Relaxed structures from a DFT study of these cases:
- bis(acetylacetonato)dioxomolybdenum adsorbed on amorphous Si3N4 with 4.3 NH2 and 4.3 NH per nm²
- the reaction N-H* + MoO2(acac)2 → N-MoO2(acac)* + Hacac (MoO2(acac)2 = bis(acetylacetonato)dioxomolybdenum) on amorphous Si3N4 with 4.3 NH2 and 4.3 NH per nm²
- the reaction N-H* + MoO2(acac)2 → N-MoO(OH)(acac)2* (MoO2(acac)2 = bis(acetylacetonato)dioxomolybdenum) on amorphous Si3N4 with 4.3 NH2 and 4.3 NH per nm²

They can include metastable forms and reference structures, such as a clean host or a free molecule. Learned potentials proposed many of the starting structures, and made any amorphous part.

A slab (C5H62MoN92O4Si62), relaxed in r2SCAN+rVV10 with the first 78 atoms held:
226
Lattice="14.8504 0 0 -0.2059 15.6823 0 0 0 32.5" pbc="T T F"
H 13.02 4.703 6
H 5.492 12.544 6
H 11.577 2.737 6.169
H 2.224 5.796 6.18
H 4.048 10.578 6.169
H 9.546 13.637 6.18
H 4.895 0.087 6.398
H 6.408 2.757 6.418
H 12.217 7.928 6.398
H 13.73 10.598 6.418
H 0.223 4.558 6.589
H 7.545 12.399 6.589
H 4.157 3.87 6.727
H 11.479 11.711 6.727
H 0.017 7.137 6.786
H 7.34 14.978 6.786
Si 12.192 3.86 6.898
Si 4.664 11.701 6.898
H 9.923 7.277 7.009
H 2.395 15.118 7.009
H 13.265 0.943 7.178
H 5.736 8.784 7.178
N 12.342 7.451 7.282
N 4.814 15.292 7.282
H 1.965 1.413 7.474
N 8.97 2.868 7.483
N 0.587 4.529 7.536
Si 2.178 5.07 7.478
H 9.287 9.254 7.474
N 1.441 10.709 7.483
N 7.909 12.37 7.536
Si 9.501 12.911 7.478
N 3.631 4.099 7.553
H 8.647 6.42 7.608
H 5.314 6.986 7.606
N 10.953 11.94 7.553
H 1.118 14.262 7.608
H 12.636 14.827 7.606
Si 7.124 2.7 7.714
N 10.98 4.927 7.706
Si 14.446 10.541 7.714
N 3.452 12.768 7.706
N 5.484 6.014 7.828
N 12.807 13.855 7.828
Si 10.975 6.671 7.867
Si 13.918 7.426 7.882
Si 3.447 14.512 7.867
Si 6.389 15.267 7.882
N 8.33 5.551 8.019
N 0.802 13.392 8.019
N 13.073 3.293 8.276
N 5.545 11.134 8.276
N 2.119 1.667 8.433
Si 9.514 4.366 8.401
N 9.441 9.508 8.433
Si 1.986 12.207 8.401
N 6.909 1.189 8.522
Si 13.011 1.568 8.501
N 14.232 9.03 8.522
Si 5.483 9.41 8.501
Si 4.238 5.205 8.708
Si 11.56 13.046 8.708
Si 14.318 4.451 8.774
Si 6.811 5.541 8.783
N 2.79 6.118 8.84
Si 6.79 12.292 8.774
Si 14.133 13.382 8.783
N 10.112 13.959 8.84
Si 9.845 1.893 8.914
N 6.641 3.792 8.904
Si 2.317 9.734 8.914
N 13.964 11.633 8.904
N 11.346 1.037 8.985
N 3.818 8.878 8.985
N 14.023 6.166 9.137
N 6.495 14.007 9.137
N 10.729 7.092 9.543
N 3.201 14.934 9.543
Si 3.139 1.025 9.627
N 14.389 1.169 9.556
Si 0.963 2.194 9.615
Si 10.46 8.869 9.631
N 6.859 9.01 9.559
Si 8.284 10.034 9.615
N 9.869 3.389 9.788
Si 2.901 7.546 9.838
N 2.333 11.233 9.788
Si 10.222 15.385 9.839
N 9.027 0.712 9.894
N 1.499 8.551 9.891
N 4.623 1.684 9.999
Si 5.542 3.096 10.04
N 0.444 3.792 10.002
N 11.942 9.529 10.002
Si 12.865 10.937 10.041
N 7.769 11.632 9.996
Si 7.379 1.084 10.217
Si 14.704 8.93 10.214
N 4.678 4.535 10.344
N 6.422 6.386 10.314
N 12 12.377 10.343
N 13.741 14.226 10.317
N 2.147 1.865 10.807
Si 13.805 6.352 10.819
N 9.468 9.71 10.806
Si 6.267 14.184 10.823
Si 14.513 0.032 10.893
Si 6.986 7.875 10.898
N 6.787 2.483 11.099
Si 11.019 6.268 11.107
N 14.114 10.326 11.094
Si 3.491 14.1 11.102
N 13.674 7.957 11.232
N 6.355 0.111 11.255
N 12.52 5.334 11.289
N 4.977 13.168 11.27
Si 10.173 3.425 11.453
Si 5.726 5.371 11.509
N 3.517 7.369 11.456
Si 2.653 11.259 11.453
Si 13.045 13.206 11.513
N 10.835 15.213 11.46
Si 4.924 1.013 11.616
Si 0.71 4.356 11.617
N 0.41 5.996 11.589
N 8.425 7.314 11.62
Si 12.249 8.854 11.62
Si 8.025 12.181 11.618
N 7.714 13.817 11.59
N 0.892 15.149 11.619
N 9.95 5.099 11.753
N 4.181 10.506 11.83
N 2.422 12.938 11.76
N 11.698 2.672 11.871
N 11.069 7.677 12.14
N 3.541 15.515 12.141
N 2.308 4.329 12.242
N 9.629 12.17 12.235
N 13.691 0.764 12.252
Si 11.937 0.934 12.288
Si 2.687 2.662 12.259
N 6.157 8.589 12.263
Si 4.407 8.79 12.274
Si 10.012 10.503 12.26
Si 12.735 3.975 12.384
N 7.167 4.756 12.376
Si 8.52 5.791 12.436
Si 5.208 11.823 12.397
N 14.484 12.588 12.382
Si 0.986 13.621 12.428
N 9.083 2.666 12.532
Si 7.441 3.074 12.545
Si 3.108 5.925 12.543
H 0.458 6.483 12.476
N 1.557 10.504 12.526
Si 10.423 13.759 12.541
H 7.846 14.3 12.472
N 4.332 2.332 12.589
N 14.397 3.502 12.598
N 11.663 10.182 12.583
Si -0.088 10.897 12.552
N 6.871 11.307 12.58
Si 2.136 0.118 12.839
N 4.758 5.66 12.894
Si 9.462 7.958 12.852
N 12.075 13.506 12.898
Si 14.68 1.898 13.228
H 9.49 2.033 13.213
Si 7.165 9.723 13.223
H 1.969 9.891 13.222
N 1.607 1.705 13.313
N 8.94 9.548 13.316
H 4.806 2.625 13.437
H 12.104 10.422 13.465
H 5.095 5.208 13.73
H 12.404 13.014 13.717
N 9.456 14.3 13.845
N 11.331 0.897 13.917
N 2.207 6.436 13.909
N 9 6.64 13.884
N 3.783 8.77 13.897
N 1.464 14.484 13.882
N 6.735 2.511 14.033
N 12.217 4.524 13.984
N 14.061 10.294 14.019
N 4.785 12.413 13.96
O 13.592 7.047 14.129
H 2.06 7.412 14.119
H 14.027 9.286 14.149
H 3.857 12.797 14.075
H 6.806 1.518 14.225
H 11.282 4.21 14.233
H 1.455 5.85 14.231
H 9.469 15.242 14.201
H 11.54 0.018 14.38
H 11.86 1.595 14.44
H 3.96 7.915 14.412
H 4.207 9.527 14.426
H 8.915 13.644 14.382
H 9.595 6.291 14.624
H 2.038 14.105 14.621
H 5.041 11.827 14.743
N 13.982 1.84 14.796
H 7.057 3.017 14.848
N 6.518 9.647 14.83
H 14.419 10.722 14.862
H 6.37 8.695 15.144
Mo 12.903 5.888 15.176
H 14.094 0.969 15.298
H 14.187 2.633 15.388
H 1.753 3.404 15.355
H 7.129 10.094 15.503
O 14.372 4.636 15.877
O 11.427 6.362 15.865
C 1.613 3.688 16.402
C 0.648 4.821 16.505
H 1.203 2.806 16.902
H 2.571 3.939 16.851
O 13.746 7.032 16.854
C 0.951 5.957 17.224
C 0.026 7.003 17.406
H 1.915 6.016 17.708
H 0.206 9.084 17.786
C 0.352 8.144 18.321
H 1.366 8.092 18.709
H 14.495 8.141 19.153

A slab (C5H62MoN92O4Si62), relaxed in r2SCAN+rVV10 with the first 78 atoms held:
226
Lattice="14.8504 0 0 -0.2059 15.6823 0 0 0 32.5" pbc="T T F"
H 13.02 4.703 6
H 5.492 12.544 6
H 11.577 2.737 6.169
H 2.224 5.796 6.18
H 4.048 10.578 6.169
H 9.546 13.637 6.18
H 4.895 0.087 6.398
H 6.408 2.757 6.418
H 12.217 7.928 6.398
H 13.73 10.598 6.418
H 0.223 4.558 6.589
H 7.545 12.399 6.589
H 4.157 3.87 6.727
H 11.479 11.711 6.727
H 0.017 7.137 6.786
H 7.34 14.978 6.786
Si 12.192 3.86 6.898
Si 4.664 11.701 6.898
H 9.923 7.277 7.009
H 2.395 15.118 7.009
H 13.265 0.943 7.178
H 5.736 8.784 7.178
N 12.342 7.451 7.282
N 4.814 15.292 7.282
H 1.965 1.413 7.474
N 8.97 2.868 7.483
N 0.587 4.529 7.536
Si 2.178 5.07 7.478
H 9.287 9.254 7.474
N 1.441 10.709 7.483
N 7.909 12.37 7.536
Si 9.501 12.911 7.478
N 3.631 4.099 7.553
H 8.647 6.42 7.608
H 5.314 6.986 7.606
N 10.953 11.94 7.553
H 1.118 14.262 7.608
H 12.636 14.827 7.606
Si 7.124 2.7 7.714
N 10.98 4.927 7.706
Si 14.446 10.541 7.714
N 3.452 12.768 7.706
N 5.484 6.014 7.828
N 12.807 13.855 7.828
Si 10.975 6.671 7.867
Si 13.918 7.426 7.882
Si 3.447 14.512 7.867
Si 6.389 15.267 7.882
N 8.33 5.551 8.019
N 0.802 13.392 8.019
N 13.073 3.293 8.276
N 5.545 11.134 8.276
N 2.119 1.667 8.433
Si 9.514 4.366 8.401
N 9.441 9.508 8.433
Si 1.986 12.207 8.401
N 6.909 1.189 8.522
Si 13.011 1.568 8.501
N 14.232 9.03 8.522
Si 5.483 9.41 8.501
Si 4.238 5.205 8.708
Si 11.56 13.046 8.708
Si 14.318 4.451 8.774
Si 6.811 5.541 8.783
N 2.79 6.118 8.84
Si 6.79 12.292 8.774
Si 14.133 13.382 8.783
N 10.112 13.959 8.84
Si 9.845 1.893 8.914
N 6.641 3.792 8.904
Si 2.317 9.734 8.914
N 13.964 11.633 8.904
N 11.346 1.037 8.985
N 3.818 8.878 8.985
N 14.023 6.166 9.137
N 6.495 14.007 9.137
N 10.729 7.092 9.543
N 3.201 14.934 9.543
Si 3.139 1.025 9.628
N 14.389 1.168 9.556
Si 0.962 2.193 9.615
Si 10.46 8.869 9.631
N 6.858 9.009 9.56
Si 8.283 10.034 9.615
N 9.869 3.389 9.788
Si 2.901 7.547 9.838
N 2.333 11.233 9.788
Si 10.222 15.386 9.839
N 9.027 0.712 9.894
N 1.499 8.551 9.89
N 4.622 1.685 10
Si 5.542 3.096 10.04
N 0.444 3.791 10.002
N 11.942 9.53 10.002
Si 12.865 10.937 10.041
N 7.769 11.632 9.996
Si 7.379 1.084 10.217
Si 14.704 8.931 10.213
N 4.679 4.535 10.344
N 6.423 6.386 10.314
N 12 12.377 10.343
N 13.741 14.226 10.318
N 2.146 1.864 10.808
Si 13.807 6.353 10.82
N 9.467 9.709 10.807
Si 6.267 14.184 10.823
Si 14.513 0.032 10.894
Si 6.986 7.875 10.899
N 6.787 2.483 11.099
Si 11.02 6.268 11.107
N 14.114 10.327 11.094
Si 3.49 14.1 11.102
N 13.674 7.958 11.23
N 6.354 0.112 11.255
N 12.521 5.335 11.29
N 4.976 13.168 11.27
Si 10.174 3.425 11.453
Si 5.728 5.37 11.509
N 3.516 7.37 11.457
Si 2.652 11.259 11.453
Si 13.045 13.205 11.514
N 10.835 15.213 11.46
Si 4.923 1.013 11.617
Si 0.712 4.357 11.616
N 0.414 5.997 11.585
N 8.424 7.314 11.623
Si 12.249 8.855 11.619
Si 8.025 12.181 11.618
N 7.714 13.817 11.59
N 0.892 15.148 11.62
N 9.951 5.099 11.752
N 4.181 10.506 11.831
N 2.421 12.938 11.761
N 11.698 2.672 11.87
N 11.069 7.678 12.139
N 3.54 15.515 12.141
N 2.309 4.328 12.241
N 9.629 12.17 12.235
N 13.691 0.765 12.252
Si 11.937 0.933 12.288
Si 2.687 2.662 12.261
N 6.157 8.59 12.264
Si 4.406 8.79 12.275
Si 10.012 10.503 12.26
Si 12.734 3.975 12.382
N 7.169 4.756 12.376
Si 8.522 5.791 12.437
Si 5.208 11.824 12.397
N 14.483 12.587 12.384
Si 0.985 13.62 12.43
N 9.084 2.666 12.532
Si 7.442 3.074 12.545
Si 3.11 5.925 12.542
H 0.462 6.48 12.475
N 1.556 10.502 12.525
Si 10.423 13.758 12.541
H 7.845 14.301 12.471
N 4.332 2.331 12.591
N 14.398 3.504 12.597
N 11.663 10.183 12.583
Si -0.088 10.896 12.553
N 6.87 11.307 12.58
Si 2.135 0.118 12.84
N 4.759 5.659 12.892
Si 9.463 7.958 12.853
N 12.075 13.505 12.898
Si 14.68 1.901 13.228
H 9.491 2.033 13.213
Si 7.165 9.723 13.223
H 1.97 9.894 13.224
N 1.606 1.706 13.315
N 8.94 9.548 13.316
H 4.806 2.626 13.437
H 12.104 10.42 13.466
H 5.097 5.211 13.731
H 12.403 13.014 13.718
N 9.457 14.299 13.846
N 11.331 0.896 13.916
N 2.208 6.438 13.906
N 9.005 6.639 13.886
N 3.784 8.771 13.9
N 1.464 14.484 13.883
N 6.736 2.508 14.032
N 12.218 4.519 13.986
N 14.061 10.288 14.018
N 4.785 12.415 13.959
O 13.6 7.018 14.07
H 2.056 7.412 14.116
H 14.029 9.28 14.147
H 3.858 12.802 14.073
H 6.802 1.514 14.218
H 9.462 15.242 14.198
H 11.303 4.171 14.261
H 1.475 5.841 14.251
H 11.531 0.013 14.376
H 11.869 1.586 14.441
H 3.959 7.913 14.411
H 4.219 9.522 14.428
H 8.909 13.644 14.377
H 9.605 6.287 14.62
H 2.037 14.106 14.623
H 5.037 11.829 14.744
N 13.976 1.848 14.793
H 7.07 3.006 14.848
N 6.518 9.648 14.83
H 14.407 10.717 14.866
H 6.38 8.695 15.147
Mo 12.925 5.888 15.156
H 14.094 0.983 15.305
H 14.166 2.648 15.382
H 1.689 3.282 15.508
H 7.126 10.103 15.502
O 14.334 4.632 15.939
O 11.475 6.386 15.883
C 1.525 3.617 16.537
C 0.622 4.805 16.556
O 13.853 7.141 16.731
H 2.479 3.835 17.011
H 1.048 2.782 17.057
C 0.99 5.972 17.181
C 0.137 7.095 17.265
H 1.271 8.878 17.36
H 1.96 6.017 17.655
C 0.599 8.31 18.012
H 14.6 8.939 18.264
H 1.162 8.045 18.906

A slab (H56N92Si62), relaxed in r2SCAN+rVV10 with the first 78 atoms held:
210
Lattice="14.8504 0 0 -0.2059 15.6823 0 0 0 32.5" pbc="T T F"
H 13.02 4.703 6
H 5.492 12.544 6
H 11.577 2.737 6.169
H 2.224 5.796 6.18
H 4.048 10.578 6.169
H 9.546 13.637 6.18
H 4.895 0.087 6.398
H 6.408 2.757 6.418
H 12.217 7.928 6.398
H 13.73 10.598 6.418
H 0.223 4.558 6.589
H 7.545 12.399 6.589
H 4.157 3.87 6.727
H 11.479 11.711 6.727
H 0.017 7.137 6.786
H 7.34 14.978 6.786
Si 12.192 3.86 6.898
Si 4.664 11.701 6.898
H 9.923 7.277 7.009
H 2.395 15.118 7.009
H 13.265 0.943 7.179
H 5.736 8.784 7.179
N 12.342 7.451 7.282
N 4.814 15.292 7.282
H 1.965 1.413 7.474
N 8.97 2.868 7.483
N 0.587 4.529 7.536
Si 2.178 5.07 7.478
H 9.287 9.254 7.474
N 1.441 10.709 7.483
N 7.909 12.37 7.536
Si 9.501 12.911 7.478
N 3.631 4.099 7.553
H 8.647 6.42 7.608
H 5.314 6.986 7.606
N 10.953 11.94 7.553
H 1.118 14.262 7.608
H 12.636 14.827 7.606
Si 7.124 2.7 7.714
N 10.98 4.927 7.706
Si 14.446 10.541 7.714
N 3.452 12.768 7.706
N 5.484 6.014 7.828
N 12.807 13.855 7.828
Si 10.975 6.671 7.867
Si 13.918 7.426 7.882
Si 3.447 14.512 7.867
Si 6.389 15.267 7.882
N 8.33 5.551 8.019
N 0.802 13.392 8.019
N 13.073 3.293 8.275
N 5.545 11.134 8.275
N 2.119 1.667 8.433
Si 9.514 4.366 8.401
N 9.441 9.508 8.433
Si 1.986 12.207 8.401
N 6.909 1.189 8.522
Si 13.011 1.568 8.501
N 14.232 9.03 8.522
Si 5.483 9.409 8.501
Si 4.238 5.205 8.707
Si 11.56 13.046 8.707
Si 14.318 4.451 8.774
Si 6.811 5.541 8.783
N 2.79 6.118 8.839
Si 6.79 12.292 8.774
Si 14.133 13.382 8.783
N 10.112 13.959 8.839
Si 9.845 1.893 8.914
N 6.641 3.792 8.904
Si 2.317 9.735 8.914
N 13.963 11.633 8.904
N 11.346 1.037 8.985
N 3.818 8.878 8.985
N 14.023 6.166 9.137
N 6.495 14.007 9.137
N 10.729 7.092 9.543
N 3.201 14.934 9.543
Si 3.128 1.019 9.638
N 14.382 1.164 9.561
Si 0.956 2.188 9.611
Si 10.461 8.867 9.629
N 6.858 9.014 9.564
Si 8.286 10.037 9.617
N 9.852 3.391 9.79
Si 2.901 7.544 9.841
N 2.332 11.233 9.788
Si 10.218 15.386 9.84
N 9.022 0.718 9.899
N 1.5 8.55 9.891
N 4.607 1.693 9.991
Si 5.523 3.094 10.01
N 0.446 3.788 9.993
N 11.947 9.522 9.999
Si 12.865 10.936 10.039
N 7.772 11.635 9.997
Si 7.366 1.074 10.219
Si 14.705 8.926 10.217
N 4.677 4.537 10.34
N 6.421 6.392 10.303
N 12 12.375 10.343
N 13.745 14.224 10.316
N 2.123 1.849 10.812
Si 13.807 6.342 10.824
N 9.472 9.707 10.808
Si 6.269 14.175 10.82
Si 14.514 0.028 10.9
Si 6.986 7.874 10.896
N 6.69 2.45 11.14
Si 11.033 6.26 11.099
N 14.11 10.322 11.096
Si 3.502 14.13 11.113
N 6.346 0.096 11.23
N 12.517 5.324 11.269
N 13.685 7.95 11.257
N 4.977 13.171 11.279
Si 2.663 11.27 11.448
Si 10.183 3.42 11.454
Si 5.755 5.351 11.488
N 3.511 7.362 11.466
Si 13.045 13.207 11.511
N 10.831 15.206 11.458
Si 4.973 1.073 11.631
Si 0.704 4.329 11.615
N 0.405 5.97 11.596
N 8.428 7.307 11.61
Si 12.253 8.854 11.617
Si 8.028 12.18 11.622
N 7.716 13.815 11.598
N 0.895 15.146 11.629
N 11.708 2.659 11.824
N 9.97 5.098 11.758
N 4.186 10.505 11.829
N 2.436 12.949 11.76
N 11.078 7.671 12.141
N 3.552 15.564 12.141
N 2.311 4.305 12.226
N 9.631 12.165 12.239
N 13.679 0.739 12.264
Si 11.93 0.942 12.27
Si 2.658 2.627 12.276
N 7.195 4.732 12.318
N 6.154 8.573 12.272
Si 4.402 8.79 12.274
Si 10.014 10.5 12.264
Si 12.737 3.978 12.395
Si 8.531 5.777 12.412
Si 5.21 11.825 12.401
N 14.488 12.592 12.376
Si 0.994 13.619 12.43
N 9.085 2.676 12.533
Si 3.114 5.89 12.528
H 0.512 6.447 12.483
N 1.562 10.503 12.513
Si -0.078 10.91 12.54
Si 10.424 13.758 12.546
H 7.811 14.306 12.479
Si 7.439 3.04 12.564
N 14.399 3.456 12.576
N 11.662 10.174 12.587
N 6.872 11.298 12.577
N 4.305 2.314 12.691
H 4.756 3.214 12.828
Si 9.465 7.954 12.838
Si 2.143 0.108 12.855
N 4.757 5.52 12.861
N 12.077 13.499 12.894
H 9.468 1.951 13.133
Si 14.678 1.871 13.227
Si 7.165 9.718 13.225
H 1.983 9.928 13.235
N 1.595 1.685 13.328
N 8.94 9.537 13.315
H 12.126 10.451 13.445
H 12.413 13.043 13.729
H 5.174 5.482 13.777
N 11.293 0.927 13.886
N 2.218 6.432 13.877
N 8.99 6.633 13.871
N 3.787 8.78 13.902
N 9.499 14.278 13.886
N 1.478 14.467 13.887
N 6.861 2.321 14.001
N 12.315 4.57 13.956
N 14.073 10.34 14.028
N 4.791 12.413 13.961
H 11.396 4.974 14.064
H 2.124 7.401 14.135
H 3.892 12.859 14.076
H 9.385 15.244 14.148
H 5.89 2.187 14.233
H 14.149 9.349 14.224
H 8.845 13.648 14.321
H 11.48 0.081 14.413
H 11.68 1.703 14.414
H 1.632 5.794 14.388
H 3.963 7.931 14.427
H 4.22 9.539 14.422
H 9.544 6.255 14.625
H 2.043 14.088 14.633
H 12.554 3.979 14.741
N 14.018 1.81 14.827
H 7.455 2.336 14.814
N 6.514 9.66 14.83
H 14.378 10.851 14.846
H 5.03 11.839 14.757
H 13.838 0.867 15.149
H 6.391 8.716 15.177
H 14.619 2.258 15.509
H 7.101 10.152 15.494

A slab (C10H70MoN92O6Si62), relaxed in r2SCAN+rVV10 with the first 78 atoms held:
241
Lattice="14.8504 0 0 -0.2059 15.6823 0 0 0 32.5" pbc="T T F"
H 13.02 4.703 6
H 5.492 12.544 6
H 11.577 2.737 6.169
H 2.224 5.796 6.18
H 4.048 10.578 6.169
H 9.546 13.637 6.18
H 4.895 0.087 6.398
H 6.408 2.757 6.418
H 12.217 7.928 6.398
H 13.73 10.598 6.418
H 0.223 4.558 6.589
H 7.545 12.399 6.589
H 4.157 3.87 6.727
H 11.479 11.711 6.727
H 0.017 7.137 6.786
H 7.34 14.978 6.786
Si 12.192 3.86 6.898
Si 4.664 11.701 6.898
H 9.923 7.277 7.009
H 2.395 15.118 7.009
H 13.265 0.943 7.178
H 5.736 8.784 7.178
N 12.342 7.451 7.282
N 4.814 15.292 7.282
H 1.965 1.413 7.474
N 8.97 2.868 7.483
N 0.587 4.529 7.536
Si 2.178 5.07 7.478
H 9.287 9.254 7.474
N 1.441 10.709 7.483
N 7.909 12.37 7.536
Si 9.501 12.911 7.478
N 3.631 4.099 7.553
H 8.647 6.42 7.608
H 5.314 6.986 7.606
N 10.953 11.94 7.553
H 1.118 14.262 7.608
H 12.636 14.827 7.606
Si 7.124 2.7 7.714
N 10.98 4.927 7.706
Si 14.446 10.541 7.714
N 3.452 12.768 7.706
N 5.484 6.014 7.828
N 12.807 13.855 7.828
Si 10.975 6.671 7.867
Si 13.918 7.426 7.882
Si 3.447 14.512 7.867
Si 6.389 15.267 7.882
N 8.33 5.551 8.019
N 0.802 13.392 8.019
N 13.073 3.293 8.276
N 5.545 11.134 8.276
N 2.119 1.667 8.433
Si 9.514 4.366 8.401
N 9.441 9.508 8.433
Si 1.986 12.207 8.401
N 6.909 1.189 8.522
Si 13.011 1.568 8.501
N 14.232 9.03 8.522
Si 5.483 9.41 8.501
Si 4.238 5.205 8.708
Si 11.56 13.046 8.708
Si 14.318 4.451 8.774
Si 6.811 5.541 8.783
N 2.79 6.118 8.84
Si 6.79 12.292 8.774
Si 14.133 13.382 8.783
N 10.112 13.959 8.84
Si 9.845 1.893 8.914
N 6.641 3.792 8.904
Si 2.317 9.734 8.914
N 13.964 11.633 8.904
N 11.346 1.037 8.985
N 3.818 8.878 8.985
N 14.023 6.166 9.137
N 6.495 14.007 9.137
N 10.729 7.092 9.543
N 3.201 14.934 9.543
Si 3.139 1.027 9.629
N 14.387 1.177 9.564
Si 0.965 2.199 9.617
Si 10.46 8.866 9.629
N 6.857 9.012 9.56
Si 8.284 10.033 9.616
N 9.871 3.385 9.784
Si 2.898 7.544 9.839
N 2.331 11.233 9.789
Si 10.225 15.386 9.84
N 9.028 0.707 9.89
N 1.498 8.554 9.894
N 4.625 1.681 9.998
Si 5.541 3.095 10.038
N 0.455 3.799 9.995
N 11.942 9.527 9.998
Si 12.861 10.936 10.037
N 7.77 11.632 9.998
Si 7.383 1.085 10.217
Si 14.7 8.926 10.217
N 4.676 4.533 10.34
N 6.415 6.387 10.313
N 12.001 12.378 10.343
N 13.738 14.237 10.311
N 2.151 1.869 10.808
Si 13.803 6.343 10.823
N 9.466 9.702 10.811
Si 6.274 14.185 10.822
Si 14.512 0.039 10.898
Si 6.974 7.875 10.894
N 6.786 2.482 11.096
Si 11.021 6.258 11.093
N 14.095 10.32 11.105
Si 3.498 14.104 11.1
N 13.676 7.951 11.24
N 6.361 0.111 11.256
N 12.51 5.331 11.282
N 4.984 13.167 11.272
Si 10.182 3.419 11.45
Si 5.717 5.367 11.508
N 3.507 7.372 11.461
Si 2.654 11.262 11.452
Si 13.047 13.216 11.504
N 10.838 15.208 11.463
Si 4.93 1.016 11.616
Si 0.707 4.348 11.62
N 0.395 5.985 11.607
N 8.408 7.319 11.626
Si 12.255 8.854 11.618
Si 8.028 12.178 11.622
N 7.72 13.815 11.594
N 0.899 15.157 11.612
N 9.934 5.099 11.71
N 4.181 10.505 11.826
N 2.43 12.94 11.757
N 11.707 2.664 11.856
N 11.075 7.668 12.136
N 3.549 15.515 12.141
N 2.31 4.331 12.236
N 9.629 12.161 12.248
N 13.689 0.747 12.273
Si 11.937 0.944 12.288
Si 2.691 2.667 12.263
N 6.15 8.589 12.263
Si 4.398 8.785 12.268
Si 10.009 10.493 12.266
Si 12.728 3.984 12.4
N 7.159 4.755 12.37
Si 8.518 5.78 12.404
Si 5.207 11.821 12.393
N 14.495 12.605 12.354
Si 0.995 13.632 12.417
N 9.08 2.647 12.507
Si 7.445 3.073 12.539
H 0.466 6.45 12.507
N 1.555 10.515 12.532
Si -0.087 10.923 12.542
Si 10.43 13.756 12.546
H 7.844 14.308 12.47
N 4.339 2.336 12.586
N 14.398 3.469 12.568
Si 3.098 5.925 12.554
N 11.645 10.151 12.606
N 6.872 11.303 12.584
Si 2.143 0.123 12.836
Si 9.47 7.941 12.839
N 4.753 5.661 12.891
N 12.081 13.493 12.895
Si 14.694 1.895 13.224
Si 7.158 9.715 13.218
H 1.95 9.846 13.186
N 1.618 1.704 13.315
H 9.505 2.108 13.253
N 8.935 9.528 13.327
H 4.801 2.606 13.448
H 12.175 10.528 13.386
H 5.089 5.205 13.726
H 12.423 13.027 13.723
N 11.326 0.912 13.918
N 12.178 4.56 13.946
N 2.181 6.448 13.89
N 9.048 6.594 13.87
N 3.781 8.779 13.891
N 9.494 14.287 13.875
N 1.471 14.484 13.876
N 6.751 2.515 14.034
H 12.303 5.564 14.032
N 14.027 10.396 14.015
N 4.781 12.41 13.959
H 3.861 12.814 14.063
H 2.055 7.408 14.165
H 14.018 9.401 14.219
H 9.462 15.246 14.182
H 6.871 1.533 14.252
H 8.866 13.659 14.346
H 11.563 0.065 14.422
H 11.742 1.681 14.437
H 1.604 5.8 14.404
H 9.773 6.138 14.407
H 3.925 7.916 14.403
H 4.239 9.521 14.411
O 13.946 7.274 14.611
H 2.053 14.104 14.608
H 12.655 4.118 14.725
H 5.016 11.816 14.742
N 14.031 1.876 14.825
H 7.036 3.058 14.839
N 6.506 9.647 14.829
H 14.318 10.89 14.848
H 13.95 0.947 15.221
H 6.363 8.698 15.155
H 10.28 10.265 15.394
H 1.895 10.725 15.416
H 14.578 2.439 15.467
H 7.1 10.119 15.502
H 11.796 11.063 15.932
H 10.56 4.672 16.029
H 9.789 7.972 16.21
O 0.819 8.561 16.216
C 11.046 10.313 16.174
Mo 14.236 7.115 16.284
C 11.689 8.971 16.342
O 0.375 5.749 16.447
C 10.85 7.827 16.364
H 3.143 9.994 16.4
C 2.161 10.474 16.445
O 12.934 8.92 16.506
C 11.291 6.556 16.646
H 9.313 5.726 16.746
C 10.351 5.409 16.812
O 12.544 6.227 16.8
C 1.179 9.504 17.016
H 10.548 10.596 17.106
H 2.239 11.372 17.055
H 10.541 4.927 17.773
C 0.745 9.623 18.328
O 14.362 7.622 18.372
H 1.099 10.462 18.908
C -0.043 8.649 18.96
C 14.464 8.78 20.411
H 13.381 8.889 20.504
H 14.736 7.86 20.93
H 0.102 9.63 20.881
